Relaxed structures: Cr on ZnS(001)

The contact is strained to fit the semiconductor's face, in one or more orientations, and the learned potential PET-MAD chose the terminations. DFT then relaxed each cell, with the semiconductor's middle held.

A periodic cell with two interfaces (Cr81S48Zn40), relaxed in r2SCAN:
169
Lattice="3.8099 7.6198 0 -7.6198 3.8099 0 -0.6963 4.22 36.618" pbc="T T T"
S 0 1.905 0.673
S -3.81 5.715 0.673
S 0 5.715 0.673
S -3.81 9.525 0.673
S 0 9.525 0.673
Zn -1.905 1.905 2.021
Zn -5.715 5.715 2.021
Zn -1.905 5.715 2.021
Zn 1.905 5.715 2.021
Zn -1.905 9.525 2.021
S -5.715 3.81 3.368
S -1.905 3.81 3.368
S -5.715 7.62 3.368
S -1.905 7.62 3.368
S 1.905 7.62 3.368
Zn -3.81 3.81 4.715
Zn 0 3.81 4.715
Zn -3.81 7.62 4.715
Zn 0 7.62 4.715
Zn -3.81 11.43 4.715
S -3.788 5.716 6.041
S 0.014 5.707 6.045
S -0.032 1.909 6.069
S -3.792 9.529 6.062
S 0.005 9.521 6.072
Zn -5.709 5.717 7.35
Zn -1.879 5.723 7.397
Zn 1.912 5.748 7.391
Zn -1.894 9.481 7.445
Zn -1.924 1.899 7.466
S -5.729 3.84 8.716
S -5.64 7.618 8.695
S -1.977 3.853 8.806
S -1.839 7.568 8.778
S 1.88 7.597 8.817
Zn 0.042 3.798 9.879
Zn -3.778 11.125 10.08
Zn -3.938 3.849 10.204
Zn -3.789 7.446 10.184
Zn 0.018 7.72 10.31
S -3.092 9.293 11.352
S -4.5 5.676 11.704
S 0.186 9.749 11.738
S -0.078 3.065 12.002
S 1.56 5.347 12.084
S -1.19 6.693 12.172
S 2.849 7.981 12.202
Cr -5.676 7.223 13.249
Cr -1.583 8.819 13.183
Cr -0.349 4.841 13.35
Cr -6.788 5.005 13.348
Cr 0.9 7.253 13.263
Cr -4.197 9.812 13.319
Cr 2.039 9.842 13.277
Cr -4.215 3.706 13.371
Cr -3.043 6.149 13.451
Cr -2.39 4.232 14.716
Cr 1.469 5.452 14.68
Cr -1.083 6.793 14.654
Cr -3.615 7.997 14.737
Cr 2.759 7.989 14.699
Cr 0.205 9.297 14.7
Cr -2.289 10.562 14.684
Cr 0.181 2.906 14.753
Cr -4.904 5.476 14.761
Cr -0.441 4.853 16.126
Cr -5.512 7.38 16.121
Cr 0.841 7.379 16.079
Cr -1.695 8.654 16.09
Cr -4.232 9.918 16.13
Cr 2.096 9.919 16.119
Cr -0.436 11.193 16.143
Cr -2.979 12.446 16.143
Cr -2.968 6.119 16.154
Cr -2.337 4.209 17.533
Cr -4.882 5.479 17.546
Cr -7.436 6.745 17.537
Cr -1.069 6.752 17.504
Cr -3.607 8.024 17.543
Cr -6.152 9.284 17.506
Cr 0.201 9.284 17.529
Cr -2.343 10.556 17.523
Cr -4.888 11.816 17.516
Cr -2.971 6.113 18.946
Cr -5.515 7.381 18.926
Cr 0.839 7.382 18.936
Cr -1.697 8.653 18.932
Cr -4.239 9.919 18.94
Cr 2.107 9.921 18.926
Cr -0.436 4.843 18.953
Cr -0.428 11.189 18.959
Cr -2.976 12.458 18.96
Cr -2.338 4.203 20.372
Cr -4.872 5.477 20.363
Cr -7.425 6.748 20.36
Cr -1.073 6.744 20.365
Cr -3.601 8.018 20.373
Cr -6.145 9.288 20.354
Cr 0.201 9.289 20.385
Cr -2.343 10.555 20.361
Cr -4.886 11.829 20.36
Cr -2.971 6.106 21.738
Cr -5.509 7.385 21.731
Cr -4.245 9.927 21.721
Cr 2.113 9.923 21.722
Cr -0.437 4.84 21.774
Cr 0.837 7.387 21.782
Cr -1.712 8.651 21.777
Cr -0.426 11.185 21.79
Cr -2.971 12.464 21.776
Cr -2.341 4.205 23.193
Cr -4.89 5.477 23.168
Cr -1.063 6.719 23.198
Cr -7.364 6.762 23.17
Cr -3.617 7.999 23.181
Cr -6.143 9.277 23.157
Cr 0.207 9.296 23.221
Cr -2.342 10.588 23.177
Cr -4.879 11.836 23.177
Cr 2.131 9.92 24.425
Cr -4.26 9.951 24.411
Cr -2.955 6.064 24.464
Cr -5.501 7.344 24.495
Cr 0.651 7.262 24.621
Cr -1.553 8.695 24.608
Cr -0.252 4.829 24.659
Cr -0.701 11.235 24.669
Cr -2.829 12.575 24.672
S 0.351 9.369 25.807
S -5.922 9.311 25.853
S -2.603 10.442 25.883
S -1.276 6.622 25.968
S -4.666 5.712 26.108
S -4.275 14.201 26.359
Zn -2.752 6.085 27.678
Zn -6.316 6.108 27.778
Zn 1.514 9.941 27.771
Zn -6.407 9.898 27.975
Zn -2.547 9.963 28.061
S 1.194 11.852 29.124
S -6.403 7.968 29.247
S -2.638 7.988 29.166
S 1.23 8.032 29.181
S -2.598 11.906 29.265
Zn -0.729 4.219 30.538
Zn -0.702 8.025 30.541
Zn -4.507 8.031 30.581
Zn -4.521 11.84 30.586
Zn -0.656 11.845 30.559
S -4.506 6.125 31.904
S -0.696 6.125 31.904
S -4.506 9.935 31.904
S -0.696 9.935 31.904
S -4.506 13.745 31.904
Zn -2.601 6.125 33.251
Zn -6.411 9.935 33.251
Zn -2.601 9.935 33.251
Zn 1.209 9.935 33.251
Zn -2.601 13.745 33.251
S -6.411 8.03 34.598
S -2.601 8.03 34.598
S 1.209 8.03 34.598
S -2.601 11.84 34.598
S 1.209 11.84 34.598
Zn -0.696 4.22 35.945
Zn -4.506 8.03 35.945
Zn -0.696 8.03 35.945
Zn -4.506 11.84 35.945
Zn -0.696 11.84 35.945

A periodic cell with two interfaces (Cr105S57Zn47), relaxed in r2SCAN:
209
Lattice="-7.6198 0 0 -3.8099 -11.4297 0 -0.7119 -2.7378 37.4644" pbc="T T T"
S -7.62 -9.525 0.673
S -3.81 -9.525 0.673
S -7.62 -5.715 0.673
S -3.81 -5.715 0.673
S -7.62 -1.905 0.673
S -3.81 -1.905 0.673
Zn -9.525 -9.525 2.021
Zn -5.715 -9.525 2.021
Zn -5.715 -5.715 2.021
Zn -1.905 -5.715 2.021
Zn -5.715 -1.905 2.021
Zn -1.905 -1.905 2.021
S -9.525 -11.43 3.368
S -5.715 -11.43 3.368
S -9.525 -7.62 3.368
S -5.715 -7.62 3.368
S -5.715 -3.81 3.368
S -1.905 -3.81 3.368
Zn -7.62 -11.43 4.715
Zn -3.81 -11.43 4.715
Zn -7.62 -7.62 4.715
Zn -3.81 -7.62 4.715
Zn -7.62 -3.81 4.715
Zn -3.81 -3.81 4.715
S -7.654 -5.722 6.039
S -7.679 -1.9 6.038
S -7.589 -9.529 6.054
S -3.747 -9.523 6.061
S -3.788 -5.706 6.058
S -3.812 -1.914 6.087
Zn -5.72 -5.645 7.339
Zn -5.667 -9.65 7.384
Zn -1.905 -5.677 7.432
Zn -5.783 -1.849 7.405
Zn -9.461 -9.683 7.455
Zn -1.903 -1.762 7.476
S -6.106 -3.812 8.633
S -9.407 -7.613 8.728
S -5.59 -7.628 8.663
S -9.401 -11.495 8.853
S -5.8 -11.383 8.855
S -1.96 -3.826 8.944
Zn -4.114 -3.65 9.49
Zn -3.787 -11.427 9.863
Zn -3.714 -7.784 9.962
Zn -7.452 -7.489 9.952
Zn -1.425 -4.102 11.239
S -3.4 -9.559 11.55
S -7.749 -8.937 11.702
S -6.867 -5.799 11.729
S -4.527 -3.379 11.746
S -3.686 -6.383 11.823
S -0.484 -1.504 11.824
S -7.309 -11.86 11.903
Cr -9.396 -9.162 13.256
Cr -3.241 -4.555 13.275
Cr -6.015 -3.837 13.345
Cr -3.805 -10.759 13.443
Cr -6.604 -9.938 13.389
Cr -4.468 -8.399 13.372
Cr -7.282 -7.54 13.409
Cr -5.328 -6.199 13.416
Cr -5.745 -12.191 13.477
Cr -8.113 -5.295 13.515
Cr -1.207 -3.059 13.5
Cr -3.99 -2.154 13.483
Cr -8.675 -11.443 13.585
Cr -2.439 -6.856 13.577
Cr -6.771 -1.537 13.604
Cr -5.922 -8.002 15.344
Cr -4.665 -4.209 15.323
Cr -10.009 -11.007 15.44
Cr -5.146 -10.294 15.367
Cr -7.926 -9.509 15.367
Cr -3.154 -8.772 15.375
Cr -8.684 -7.272 15.402
Cr -3.856 -6.478 15.403
Cr -6.697 -5.698 15.434
Cr -7.452 -3.44 15.444
Cr -2.623 -2.67 15.379
Cr -7.197 -11.783 15.47
Cr -1.881 -4.938 15.451
Cr -5.389 -1.94 15.453
Cr -0.558 -1.153 15.472
Cr -5.792 -12.191 17.396
Cr -8.58 -11.421 17.397
Cr -3.762 -10.649 17.396
Cr -6.551 -9.88 17.386
Cr -9.344 -9.137 17.398
Cr -4.514 -8.384 17.372
Cr -7.312 -7.628 17.377
Cr -2.492 -6.869 17.393
Cr -5.283 -6.098 17.376
Cr -8.081 -5.342 17.399
Cr -3.247 -4.573 17.383
Cr -6.039 -3.815 17.404
Cr -1.209 -3.054 17.41
Cr -4.018 -2.305 17.389
Cr -6.806 -1.517 17.416
Cr -4.392 -12.572 19.382
Cr -7.189 -11.808 19.374
Cr -9.975 -11.043 19.39
Cr -5.15 -10.28 19.375
Cr -7.945 -9.525 19.378
Cr -3.122 -8.765 19.381
Cr -5.919 -7.997 19.378
Cr -8.718 -7.238 19.379
Cr -3.89 -6.48 19.372
Cr -6.678 -5.714 19.374
Cr -1.852 -4.952 19.376
Cr -4.653 -4.192 19.384
Cr -7.439 -3.428 19.38
Cr -2.617 -2.668 19.387
Cr -5.408 -1.903 19.384
Cr -10.606 -12.942 21.379
Cr -5.786 -12.186 21.358
Cr -8.585 -11.447 21.374
Cr -3.761 -10.69 21.363
Cr -6.558 -9.914 21.359
Cr -9.357 -9.149 21.379
Cr -4.526 -8.376 21.353
Cr -7.303 -7.604 21.357
Cr -2.479 -6.855 21.351
Cr -5.277 -6.095 21.361
Cr -8.076 -5.333 21.361
Cr -3.252 -4.577 21.356
Cr -6.042 -3.809 21.381
Cr -1.217 -3.036 21.368
Cr -4.017 -2.276 21.357
Cr -5.128 -10.291 23.329
Cr -7.91 -9.527 23.292
Cr -3.139 -8.775 23.277
Cr -5.951 -7.961 23.328
Cr -1.839 -4.983 23.333
Cr -4.594 -4.184 23.312
Cr -7.439 -3.404 23.323
Cr -2.633 -2.653 23.315
Cr -4.381 -12.552 23.397
Cr -7.211 -11.855 23.364
Cr -9.998 -11.078 23.426
Cr -8.732 -7.232 23.373
Cr -3.903 -6.492 23.352
Cr -6.697 -5.718 23.414
Cr -5.392 -1.89 23.419
Cr -6.557 -9.957 25.146
Cr -9.272 -9.203 25.221
Cr -3.216 -4.563 25.2
Cr -1.28 -3.064 25.179
Cr -5.751 -12.21 25.279
Cr -4.682 -8.34 25.261
Cr -2.456 -6.945 25.291
Cr -5.229 -5.972 25.311
Cr -8.104 -5.268 25.319
Cr -6.045 -3.772 25.283
Cr -8.484 -11.392 25.384
Cr -3.798 -10.591 25.351
Cr -4.086 -2.344 25.412
Cr -10.723 -12.973 25.48
Cr -7.328 -7.654 25.502
S -3.158 -8.853 26.773
S -7.817 -9.52 26.934
S -7.586 -3.538 26.932
S -5.656 -7.352 27.015
S -4.558 -4.35 27.035
S -4.395 -11.841 27.217
S -8.91 -6.352 27.157
S -8.315 -12.56 27.38
Zn -2.53 -4.724 28.401
Zn -6.355 -12.263 28.552
Zn -10.208 -12.322 28.671
Zn -6.348 -4.553 28.72
Zn -6.64 -8.444 28.821
Zn -10.212 -8.423 28.937
S -2.51 -2.811 29.886
S -6.35 -10.38 30.037
S -10.16 -10.403 30.076
S -6.586 -6.468 30.071
S -2.785 -6.493 30.093
S -6.371 -2.706 30.132
Zn -8.254 -10.37 31.423
Zn -4.465 -10.362 31.421
Zn -8.477 -6.527 31.437
Zn -4.67 -6.545 31.441
Zn -8.328 -2.749 31.391
Zn -4.393 -2.74 31.364
S -8.332 -12.262 32.75
S -4.522 -12.262 32.75
S -8.332 -8.453 32.75
S -4.522 -8.453 32.75
S -8.332 -4.643 32.75
S -4.522 -4.643 32.75
Zn -10.237 -12.262 34.097
Zn -6.427 -12.262 34.097
Zn -10.237 -8.453 34.097
Zn -6.427 -8.453 34.097
Zn -6.427 -4.643 34.097
Zn -2.617 -4.643 34.097
S -10.237 -10.358 35.444
S -6.427 -10.358 35.444
S -6.427 -6.548 35.444
S -2.617 -6.548 35.444
S -6.427 -2.738 35.444
S -2.617 -2.738 35.444
Zn -8.332 -10.358 36.791
Zn -4.522 -10.358 36.791
Zn -8.332 -6.548 36.791
Zn -4.522 -6.548 36.791
Zn -8.332 -2.738 36.791
Zn -4.522 -2.738 36.791

A periodic cell with two interfaces (Cr105S58Zn48), relaxed in r2SCAN:
211
Lattice="-7.6198 0 0 -3.8099 -11.4297 0 -1.6411 1.2301 37.5558" pbc="T T T"
S -7.62 -9.525 0.673
S -3.81 -9.525 0.673
S -7.62 -5.715 0.673
S -3.81 -5.715 0.673
S -7.62 -1.905 0.673
S -3.81 -1.905 0.673
Zn -9.525 -9.525 2.021
Zn -5.715 -9.525 2.021
Zn -9.525 -5.715 2.021
Zn -5.715 -5.715 2.021
Zn -5.715 -1.905 2.021
Zn -1.905 -1.905 2.021
S -9.525 -7.62 3.368
S -5.715 -7.62 3.368
S -5.715 -3.81 3.368
S -1.905 -3.81 3.368
S -5.715 0 3.368
S -1.905 0 3.368
Zn -7.62 -7.62 4.715
Zn -3.81 -7.62 4.715
Zn -7.62 -3.81 4.715
Zn -3.81 -3.81 4.715
Zn -7.62 0 4.715
Zn -3.81 0 4.715
S -7.657 -9.519 6.039
S -7.679 -5.718 6.04
S -3.75 -9.509 6.055
S -3.823 -5.725 6.058
S -7.591 -1.912 6.075
S -3.782 -1.912 6.09
Zn -5.701 -9.421 7.304
Zn -9.555 -5.798 7.437
Zn -5.757 -5.809 7.36
Zn -5.693 -1.877 7.436
Zn -1.864 -1.938 7.438
Zn -9.497 -9.453 7.494
S -1.797 0.078 8.632
S -6.07 -7.64 8.682
S -5.698 -3.861 8.724
S -1.867 -3.903 8.785
S -5.644 0.038 8.793
S -9.666 -7.585 8.961
Zn -4.205 -7.588 9.862
Zn -7.523 -4.269 10.049
Zn -3.812 -4.116 10.033
Zn -3.659 0.219 10.056
Zn -7.603 0.324 10.148
Zn -9.227 -7.37 11.362
S -3.911 -9.165 11.581
S -7.18 -6.077 11.574
S -4.097 -5.885 11.619
S -3.777 -2.596 11.74
S -1.944 -0.322 11.792
S -8.241 -9.784 11.866
S -8.221 -3.146 11.966
S -6.367 -0.802 11.951
Cr -5.69 -6.509 13.289
Cr -2.194 -1.968 13.265
Cr -8.024 0.387 13.341
Cr -10.071 -8.786 13.39
Cr -3.954 -4.168 13.441
Cr -6.839 -10.92 13.532
Cr -5.011 -8.664 13.546
Cr -6.64 -4.203 13.5
Cr -4.863 -1.866 13.521
Cr -3.083 -6.455 13.559
Cr -8.287 -6.412 13.566
Cr -7.269 -1.944 13.608
Cr -5.477 0.434 13.563
Cr -7.507 -8.658 13.661
Cr -9.082 -4.229 13.688
Cr -10.952 -9.861 15.442
Cr -5.857 -9.878 15.439
Cr -4.107 -7.591 15.416
Cr -4.877 -5.325 15.413
Cr -5.624 -3.042 15.432
Cr -3.143 -3.031 15.45
Cr -3.821 -0.748 15.39
Cr -1.313 -0.72 15.419
Cr -8.425 -9.827 15.523
Cr -9.187 -7.6 15.529
Cr -6.641 -7.574 15.515
Cr -9.999 -5.344 15.506
Cr -7.372 -5.316 15.469
Cr -8.229 -3.046 15.524
Cr -6.418 -0.713 15.539
Cr -10.117 -8.74 17.446
Cr -5.751 -6.45 17.448
Cr -7.288 -1.872 17.445
Cr -2.233 -1.88 17.438
Cr -8.085 0.403 17.447
Cr -5.501 0.404 17.441
Cr -2.958 0.41 17.449
Cr -7.527 -8.735 17.458
Cr -4.991 -8.742 17.461
Cr -8.313 -6.453 17.468
Cr -3.236 -6.444 17.463
Cr -9.063 -4.159 17.455
Cr -6.519 -4.168 17.452
Cr -3.998 -4.159 17.451
Cr -4.739 -1.879 17.453
Cr -10.967 -9.883 19.439
Cr -8.441 -9.877 19.436
Cr -5.91 -9.886 19.432
Cr -9.195 -7.59 19.44
Cr -6.647 -7.587 19.437
Cr -4.136 -7.601 19.438
Cr -9.976 -5.316 19.438
Cr -7.409 -5.306 19.441
Cr -4.879 -5.301 19.438
Cr -8.191 -3.03 19.43
Cr -5.649 -3.019 19.433
Cr -3.087 -3.022 19.437
Cr -6.411 -0.744 19.421
Cr -3.869 -0.744 19.426
Cr -1.315 -0.735 19.429
Cr -10.117 -8.733 21.41
Cr -7.561 -8.735 21.415
Cr -4.997 -8.739 21.422
Cr -8.318 -6.455 21.41
Cr -5.775 -6.451 21.432
Cr -10.85 -6.445 21.412
Cr -9.062 -4.177 21.426
Cr -6.531 -4.169 21.423
Cr -4.001 -4.159 21.411
Cr -7.299 -1.881 21.421
Cr -4.74 -1.886 21.402
Cr -2.224 -1.883 21.419
Cr -8.066 0.396 21.395
Cr -5.513 0.401 21.412
Cr -2.956 0.4 21.412
Cr -8.468 -9.915 23.319
Cr -6.652 -7.579 23.346
Cr -10.998 -9.887 23.424
Cr -5.929 -9.905 23.378
Cr -9.228 -7.59 23.426
Cr -4.168 -7.619 23.435
Cr -9.984 -5.327 23.368
Cr -4.846 -5.288 23.404
Cr -8.191 -3.003 23.389
Cr -5.626 -3.028 23.41
Cr -3.071 -3.025 23.405
Cr -3.848 -0.76 23.445
Cr -8.956 -0.732 23.442
Cr -6.397 -0.732 23.352
Cr -7.415 -5.306 23.463
Cr -7.623 -8.854 25.217
Cr -8.269 -6.502 25.34
Cr -9.213 -4.291 25.349
Cr -6.55 -4.085 25.329
Cr -7.184 -1.754 25.259
Cr -8.132 0.409 25.329
Cr -10.072 -8.84 25.352
Cr -5.107 -8.684 25.352
Cr -5.626 -6.18 25.431
Cr -4 -4.089 25.378
Cr -4.665 -1.934 25.351
Cr -5.59 0.279 25.411
Cr -3.005 0.441 25.359
Cr -10.81 -6.499 25.464
Cr -2.128 -1.881 25.469
S -6.704 -7.598 26.785
S -8.125 -3.048 26.834
S -8.655 -9.707 26.971
S -11.351 -8.106 26.992
S -9.519 -5.642 27.168
S -5.349 -4.769 27.275
S -1.854 -0.284 27.287
S -5.498 -1.13 27.353
Zn -7.462 -0.721 28.541
Zn -3.448 -4.533 28.619
Zn -7.217 -4.386 28.704
Zn -3.666 -0.668 28.729
Zn -7.494 -8.314 28.847
Zn -11.098 -8.279 29.186
S -3.483 -2.638 30.032
S -11.148 -10.308 30.127
S -7.413 -6.334 30.102
S -7.336 -2.53 30.137
S -7.341 -10.203 30.169
S -11.201 -6.309 30.245
Zn -5.402 -2.583 31.446
Zn -9.245 -10.211 31.515
Zn -5.436 -10.211 31.511
Zn -9.256 -6.371 31.529
Zn -5.538 -6.382 31.515
Zn -9.244 -2.589 31.467
S -9.261 -8.295 32.841
S -5.451 -8.295 32.841
S -9.261 -4.485 32.841
S -5.451 -4.485 32.841
S -9.261 -0.675 32.841
S -5.451 -0.675 32.841
Zn -11.166 -8.295 34.188
Zn -7.356 -8.295 34.188
Zn -7.356 -4.485 34.188
Zn -3.546 -4.485 34.188
Zn -7.356 -0.675 34.188
Zn -3.546 -0.675 34.188
S -11.166 -10.2 35.535
S -7.356 -10.2 35.535
S -11.166 -6.39 35.535
S -7.356 -6.39 35.535
S -7.356 -2.58 35.535
S -3.546 -2.58 35.535
Zn -9.261 -10.2 36.882
Zn -5.451 -10.2 36.882
Zn -9.261 -6.39 36.882
Zn -5.451 -6.39 36.882
Zn -9.261 -2.58 36.882
Zn -5.451 -2.58 36.882

A periodic cell with two interfaces (Cr65S38Zn32), relaxed in r2SCAN:
135
Lattice="7.6198 0 0 0 7.6198 0 1.6255 1.9053 36.3986" pbc="T T T"
S 3.81 1.905 0.673
S 7.62 1.905 0.673
S 3.81 5.715 0.673
S 7.62 5.715 0.673
Zn 1.905 1.905 2.021
Zn 5.715 1.905 2.021
Zn 1.905 5.715 2.021
Zn 5.715 5.715 2.021
S 1.905 3.81 3.368
S 5.715 3.81 3.368
S 1.905 7.62 3.368
S 5.715 7.62 3.368
Zn 3.81 3.81 4.715
Zn 7.62 3.81 4.715
Zn 3.81 7.62 4.715
Zn 7.62 7.62 4.715
S 3.779 1.903 6.055
S 7.649 1.903 6.058
S 3.779 5.717 6.055
S 7.649 5.716 6.058
Zn 5.712 1.893 7.35
Zn 5.712 5.726 7.349
Zn 1.906 1.897 7.475
Zn 1.906 5.722 7.475
S 5.702 3.81 8.643
S 5.712 7.619 8.682
S 1.909 3.809 8.844
S 1.909 7.619 8.855
Zn 3.889 3.81 10.112
Zn 7.536 3.81 10.075
Zn 7.541 7.62 10.141
Zn 3.89 7.619 10.152
S 7.289 1.959 11.42
S 7.288 5.662 11.421
S 4.137 1.937 11.45
S 4.135 5.682 11.451
S 1.745 7.624 12.585
Cr 5.733 1.917 13.231
Cr 5.734 5.701 13.236
Cr 0.671 1.949 13.449
Cr 0.674 5.671 13.448
Cr 3.171 1.849 13.476
Cr 3.165 5.763 13.475
Cr 4.946 3.81 14.426
Cr 7.497 7.619 14.434
Cr 2.403 3.808 14.45
Cr 7.454 3.808 14.495
Cr 5.003 7.619 14.459
Cr 2.426 7.616 14.686
Cr 4.105 1.915 15.646
Cr 4.103 5.702 15.645
Cr 6.609 1.918 15.681
Cr 6.609 5.7 15.675
Cr 1.52 1.919 15.761
Cr 1.522 5.697 15.761
Cr 3.276 3.805 16.807
Cr 5.805 3.808 16.802
Cr 8.346 3.809 16.834
Cr 5.821 7.618 16.769
Cr 8.311 7.618 16.84
Cr 3.293 7.622 16.865
Cr 2.425 1.902 17.995
Cr 4.954 1.911 18.025
Cr 7.468 1.904 18.014
Cr 2.426 5.714 17.998
Cr 4.949 5.706 18.016
Cr 7.466 5.713 18.02
Cr 4.14 7.617 19.149
Cr 1.583 3.807 19.165
Cr 4.128 3.809 19.153
Cr 6.665 3.808 19.158
Cr 1.582 7.619 19.162
Cr 6.654 7.619 19.16
Cr 3.295 1.903 20.341
Cr 5.822 1.906 20.332
Cr 8.378 1.903 20.323
Cr 3.296 5.713 20.336
Cr 5.815 5.71 20.331
Cr 8.376 5.715 20.291
Cr 2.471 3.807 21.495
Cr 5.009 3.806 21.518
Cr 7.525 3.793 21.503
Cr 2.478 7.621 21.498
Cr 5.009 7.62 21.52
Cr 7.523 7.632 21.502
Cr 1.641 5.712 22.601
Cr 6.723 5.714 22.566
Cr 1.65 1.902 22.651
Cr 4.207 1.905 22.674
Cr 6.738 1.903 22.691
Cr 4.188 5.712 22.695
Cr 3.313 3.833 23.793
Cr 8.422 3.784 23.826
Cr 3.316 7.587 23.795
Cr 8.425 7.645 23.828
Cr 5.86 3.787 23.897
Cr 5.862 7.641 23.9
S 7.379 5.712 24.706
Cr 2.474 1.902 24.802
Cr 2.178 5.716 24.808
Cr 5.002 1.9 24.891
Cr 7.662 1.905 24.939
Cr 5.023 5.712 24.855
S 1.623 3.677 26.178
S 1.613 7.751 26.183
S 5.403 3.741 26.315
S 5.396 7.679 26.318
Zn 3.495 3.765 27.638
Zn 7.338 3.788 27.635
Zn 7.33 7.637 27.638
Zn 3.489 7.66 27.638
S 3.499 5.713 28.944
S 3.506 1.904 29.03
S 7.338 1.904 29.012
S 7.347 5.712 28.953
Zn 1.618 5.715 30.336
Zn 5.422 5.715 30.315
Zn 1.607 1.905 30.367
Zn 5.43 1.905 30.354
S 1.626 3.81 31.684
S 5.435 3.81 31.684
S 1.626 7.62 31.684
S 5.435 7.62 31.684
Zn 3.53 3.81 33.031
Zn 7.34 3.81 33.031
Zn 3.53 7.62 33.031
Zn 7.34 7.62 33.031
S 3.53 1.905 34.378
S 7.34 1.905 34.378
S 3.53 5.715 34.378
S 7.34 5.715 34.378
Zn 1.626 1.905 35.725
Zn 5.435 1.905 35.725
Zn 1.626 5.715 35.725
Zn 5.435 5.715 35.725
